Relaxed surfaces of Au3PSe4 (P-3m1)

Miller indices refer to the conventional cell with roughly a = 10.2 Å, c = 6.2 Å. A slab's termination, or an adsorbate's site, needn't be the most stable one. Unless it was free, the lattice is the bulk crystal's, which may come from another functional.

A (0001) slab (12 Au, 4 P and 16 Se atoms), relaxed in r2SCAN:
32
Lattice="9.983 0 0 -4.9915 8.6455 0 0 0 23.7318" pbc="T T F"
Se 3.205 1.85 7.112
Se 6.778 1.85 7.112
Se 4.991 4.945 7.112
Se 0 5.764 7.147
P 4.991 2.882 8.14
Au 3.173 0 8.69
Au 6.81 0 8.69
Au -1.587 2.748 8.69
Au 1.587 2.748 8.69
Au -3.405 5.897 8.69
Au 3.405 5.897 8.69
P 0 5.764 9.228
Se 4.991 2.882 10.223
Se 0 3.7 10.266
Se -1.787 6.795 10.266
Se 1.787 6.795 10.266
Se 3.205 1.85 13.465
Se 6.778 1.85 13.465
Se 4.991 4.945 13.465
Se 0 5.764 13.509
P 4.991 2.882 14.504
Au 3.173 0 15.041
Au 6.81 0 15.041
Au -1.587 2.748 15.041
Au 1.587 2.748 15.041
Au -3.405 5.897 15.041
Au 3.405 5.897 15.041
P 0 5.764 15.591
Se 4.991 2.882 16.584
Se 0 3.7 16.619
Se -1.787 6.795 16.619
Se 1.787 6.795 16.619
